Relaxed crystal structures

SrSO4 (I41/a), relaxed in HSE06:
{"group": "I4_1/a", "origin": 2, "cell": {"a": 5.026, "c": 12.257}, "sites": [["Sr", "4b", 0, 0.25, 0.625], ["S", "4a", 0, 0.25, 0.125], ["O", "16f", 0.0855, 0.0226, 0.1926]]}

SrSO4 (Cmcm), relaxed in HSE06:
{"group": "Cmcm", "cell": {"a": 7.312, "b": 6.532, "c": 7.399}, "sites": [["Sr", "4c", 0, 0.6622, 0.25], ["S", "4c", 0, 0.1642, 0.25], ["O", "8g", 0.1628, 0.0309, 0.25], ["O", "8f", 0, 0.2988, 0.09]]}

MgSO4 (I41/amd), relaxed in HSE06:
{"group": "I4_1/amd", "origin": 2, "cell": {"a": 6.609, "c": 5.665}, "sites": [["Mg", "4a", 0, 0.75, 0.125], ["S", "4b", 0, 0.25, 0.375], ["O", "16h", 0, 0.0746, 0.2147]]}

BaSO4 (I41/amd), relaxed in HSE06:
{"group": "I4_1/amd", "origin": 2, "cell": {"a": 5.144, "c": 13.19}, "sites": [["Ba", "4a", 0, 0.75, 0.125], ["S", "4b", 0, 0.25, 0.375], ["O", "16h", 0, 0.0128, 0.3123]]}

SrSO4 (I-42m), relaxed in HSE06:
{"group": "I-42m", "cell": {"a": 5.167, "c": 6.503}, "sites": [["Sr", "2b", 0, 0, 0.5], ["S", "2a", 0, 0, 0], ["O", "8i", 0.1634, 0.1634, 0.1333]]}

MgSO4 (Cmcm), relaxed in HSE06:
{"group": "Cmcm", "cell": {"a": 6.402, "b": 7.392, "c": 6.17}, "sites": [["Mg", "4c", 0, 0.5803, 0.25], ["S", "4c", 0, 0.1989, 0.25], ["O", "8g", 0.1851, 1.0857, 0.25], ["O", "8f", 0, 0.3251, 0.0624]]}

BaSO3 (P21/m), relaxed in HSE06:
{"group": "P2_1/m", "cell": {"a": 4.666, "b": 5.513, "c": 6.999, "beta": 113.27}, "sites": [["Ba", "2e", 0.3815, 0.25, 0.7254], ["S", "2e", 0.1, 0.25, 0.1766], ["O", "2e", 0.3916, 0.25, 0.128], ["O", "4f", 0.1414, 0.0316, 0.3191]]}
